Relaxed structures: R-3m TlBiTe2(0001) on P-6m2 InSe(0001)

6 cells of TlBiTe2(0001) on 8 of InSe(0001), with [1-100] along [11-20]; the film is strained by +2.6% and +2.6% in the plane and −4.0% along its normal. The learned potential PET-MAD placed the film on the substrate, for up to three pairs of terminations. DFT then relaxed up to 6 Å on each side of the interface, with the rest of the substrate held and the rest of the film rigid, and the same atoms of each slab alone.

The interface (18 Bi, 64 In, 64 Se, 36 Te and 18 Tl atoms), relaxed in r2SCAN+rVV10:
200
Lattice="8.0519 0 0 0 13.9464 0 0 0 69.12" pbc="T T F"
Se 0.005 0.007 6.725
Se 4.031 0.007 6.725
Se 2.018 3.493 6.725
Se 6.044 3.493 6.725
Se 0.005 6.98 6.725
Se 4.031 6.98 6.725
Se 2.018 10.467 6.725
Se 6.044 10.467 6.725
In 0.005 2.331 7.997
In 4.031 2.331 7.997
In 2.018 5.817 7.997
In 6.044 5.817 7.997
In 0.005 9.304 7.997
In 4.031 9.304 7.997
In 2.018 12.79 7.997
In 6.044 12.79 7.997
In 0 2.324 10.786
In 4.026 2.324 10.786
In 2.013 5.811 10.786
In 6.039 5.811 10.786
In 0 9.298 10.786
In 4.026 9.298 10.786
In 2.013 12.784 10.786
In 6.039 12.784 10.786
Se 0 0 12.054
Se 4.026 0 12.054
Se 2.013 3.487 12.054
Se 6.039 3.487 12.054
Se 0 6.973 12.054
Se 4.026 6.973 12.054
Se 2.013 10.46 12.054
Se 6.039 10.46 12.054
Se 2.013 1.162 15.176
Se 6.039 1.162 15.176
Se 0 4.649 15.176
Se 4.026 4.649 15.176
Se 2.013 8.135 15.176
Se 6.039 8.135 15.176
Se 0 11.622 15.176
Se 4.026 11.622 15.176
In 0 0 16.444
In 4.026 0 16.444
In 2.013 3.487 16.444
In 6.039 3.487 16.444
In 0 6.973 16.444
In 4.026 6.973 16.444
In 2.013 10.46 16.444
In 6.039 10.46 16.444
In 0 0 19.231
In 4.026 0 19.231
In 2.013 3.487 19.231
In 6.039 3.487 19.231
In 0 6.973 19.231
In 4.026 6.973 19.231
In 2.013 10.46 19.231
In 6.039 10.46 19.231
Se 2.013 1.162 20.5
Se 6.039 1.162 20.5
Se 0 4.649 20.5
Se 4.026 4.649 20.5
Se 2.013 8.135 20.5
Se 6.039 8.135 20.5
Se 0 11.622 20.5
Se 4.026 11.622 20.5
Se 0 0 23.621
Se 4.026 0 23.621
Se 2.013 3.487 23.621
Se 6.039 3.487 23.621
Se 0 6.973 23.621
Se 4.026 6.973 23.621
Se 2.013 10.46 23.621
Se 6.039 10.46 23.621
In 0 2.324 24.889
In 4.026 2.324 24.889
In 2.013 5.811 24.889
In 6.039 5.811 24.889
In 0 9.298 24.889
In 4.026 9.298 24.889
In 2.013 12.784 24.889
In 6.039 12.784 24.889
In 0 2.324 27.677
In 4.026 2.324 27.677
In 2.013 5.811 27.677
In 6.039 5.811 27.677
In 0 9.298 27.677
In 4.026 9.298 27.677
In 2.013 12.784 27.677
In 6.039 12.784 27.677
Se 0 0 28.944
Se 4.026 0 28.944
Se 2.013 3.487 28.944
Se 6.039 3.487 28.944
Se 0 6.973 28.944
Se 4.026 6.973 28.944
Se 2.013 10.46 28.944
Se 6.039 10.46 28.944
Se 2.013 1.162 32.066
Se 6.039 1.162 32.066
Se 0 4.649 32.066
Se 4.026 4.649 32.066
Se 2.013 8.135 32.066
Se 6.039 8.135 32.066
Se 0 11.622 32.066
Se 4.026 11.622 32.066
In 0.002 0.001 33.339
In 4.024 0 33.343
In 2.015 3.486 33.342
In 6.038 3.49 33.329
In 0.006 6.974 33.321
In 4.016 6.97 33.323
In 2.016 10.458 33.339
In 6.039 10.468 33.321
In 2.029 3.467 36.14
In 6.04 3.506 36.117
In 3.962 6.942 36.098
In 0.041 6.974 36.095
In 2.034 10.438 36.133
In 6.033 10.509 36.096
In 0.019 13.944 36.137
In 4.011 13.941 36.144
Se 6.015 8.132 37.258
Se 2.012 1.156 37.438
Se 6.042 1.171 37.388
Se 4.033 4.647 37.417
Se 0.013 4.661 37.383
Se 2.007 8.129 37.431
Se 0.015 11.604 37.394
Se 4.032 11.616 37.424
Tl 6.376 3.508 40.273
Tl 6.37 12.88 40.254
Tl 6.535 8.217 40.463
Te 7.808 1.221 42.049
Te 3.729 3.544 42.043
Te 3.764 8.206 42.011
Te 3.731 12.865 42.041
Te 7.832 5.804 42.056
Te 7.84 10.612 42.066
Bi 5.071 1.231 43.685
Bi 5.092 5.869 43.669
Bi 5.09 10.541 43.671
Bi 1.084 8.203 43.844
Bi 1.052 3.542 43.866
Bi 1.05 12.868 43.869
Te 2.431 1.236 45.511
Te 6.441 3.556 45.493
Te 2.416 5.892 45.471
Te 6.458 8.204 45.461
Te 2.419 10.513 45.473
Te 6.44 12.854 45.496
Tl 7.789 1.231 47.553
Tl 3.763 3.556 47.553
Tl 7.789 5.88 47.553
Tl 3.763 8.204 47.553
Tl 7.789 10.529 47.553
Tl 3.763 12.853 47.553
Te 5.108 1.232 49.594
Te 1.082 3.556 49.594
Te 5.108 5.88 49.594
Te 1.082 8.205 49.594
Te 5.108 10.529 49.594
Te 1.082 12.854 49.594
Bi 2.422 1.232 51.3
Bi 6.448 3.557 51.3
Bi 2.422 5.881 51.3
Bi 6.448 8.205 51.3
Bi 2.422 10.53 51.3
Bi 6.448 12.854 51.3
Te 7.792 1.233 53.001
Te 3.766 3.557 53.001
Te 7.792 5.882 53.001
Te 3.766 8.206 53.001
Te 7.792 10.531 53.001
Te 3.766 12.855 53.001
Tl 5.105 1.231 55.047
Tl 1.079 3.556 55.047
Tl 5.105 5.88 55.047
Tl 1.079 8.204 55.047
Tl 5.105 10.529 55.047
Tl 1.079 12.853 55.047
Te 2.424 1.232 57.089
Te 6.45 3.556 57.089
Te 2.424 5.88 57.089
Te 6.45 8.205 57.089
Te 2.424 10.529 57.089
Te 6.45 12.854 57.089
Bi 3.79 3.553 58.738
Bi 3.79 8.202 58.738
Bi 3.79 12.851 58.738
Bi 7.823 1.232 58.902
Bi 7.823 5.88 58.902
Bi 7.823 10.529 58.902
Te 5.125 1.23 60.542
Te 1.069 3.557 60.547
Te 5.125 5.879 60.542
Te 1.069 8.206 60.547
Te 5.125 10.528 60.542
Te 1.069 12.855 60.547
Tl 6.472 3.557 62.382
Tl 6.472 8.205 62.382
Tl 6.472 12.854 62.382

The strained slab of R-3m TlBiTe2(0001) alone (18 Bi, 36 Te and 18 Tl atoms), relaxed in r2SCAN+rVV10:
72
Lattice="8.0519 0 0 0 13.9464 0 0 0 35.84" pbc="T T F"
Tl 6.438 3.554 6.817
Tl 6.438 8.203 6.815
Tl 6.437 12.853 6.816
Te 7.762 1.233 8.659
Te 3.8 3.56 8.668
Te 7.762 5.882 8.66
Te 3.801 8.211 8.665
Te 7.761 10.53 8.659
Te 3.8 12.858 8.665
Bi 5.084 1.233 10.318
Bi 5.083 5.882 10.318
Bi 5.082 10.531 10.319
Bi 1.053 3.556 10.464
Bi 1.055 8.204 10.464
Bi 1.054 12.853 10.463
Te 2.396 1.234 12.103
Te 6.489 3.559 12.127
Te 2.396 5.882 12.104
Te 6.489 8.207 12.126
Te 2.395 10.531 12.104
Te 6.489 12.856 12.126
Tl 7.795 1.23 14.196
Tl 3.769 3.554 14.196
Tl 7.795 5.878 14.196
Tl 3.769 8.203 14.196
Tl 7.795 10.527 14.196
Tl 3.769 12.852 14.196
Te 5.114 1.23 16.237
Te 1.088 3.554 16.237
Te 5.114 5.879 16.237
Te 1.088 8.203 16.237
Te 5.114 10.528 16.237
Te 1.088 12.852 16.237
Bi 2.428 1.231 17.943
Bi 6.454 3.555 17.943
Bi 2.428 5.88 17.943
Bi 6.454 8.204 17.943
Bi 2.428 10.528 17.943
Bi 6.454 12.853 17.943
Te 7.798 1.232 19.644
Te 3.772 3.556 19.644
Te 7.798 5.88 19.644
Te 3.772 8.205 19.644
Te 7.798 10.529 19.644
Te 3.772 12.854 19.644
Tl 5.111 1.23 21.69
Tl 1.085 3.554 21.69
Tl 5.111 5.878 21.69
Tl 1.085 8.203 21.69
Tl 5.111 10.527 21.69
Tl 1.085 12.852 21.69
Te 2.43 1.23 23.732
Te 6.456 3.554 23.732
Te 2.43 5.879 23.732
Te 6.456 8.203 23.732
Te 2.43 10.528 23.732
Te 6.456 12.852 23.732
Bi 3.797 3.552 25.381
Bi 3.797 8.201 25.381
Bi 3.797 12.85 25.381
Bi 7.829 1.23 25.545
Bi 7.829 5.879 25.545
Bi 7.829 10.528 25.545
Te 5.132 1.229 27.185
Te 1.075 3.556 27.19
Te 5.132 5.877 27.185
Te 1.075 8.204 27.19
Te 5.132 10.526 27.185
Te 1.075 12.853 27.19
Tl 6.478 3.555 29.025
Tl 6.478 8.204 29.025
Tl 6.478 12.853 29.025
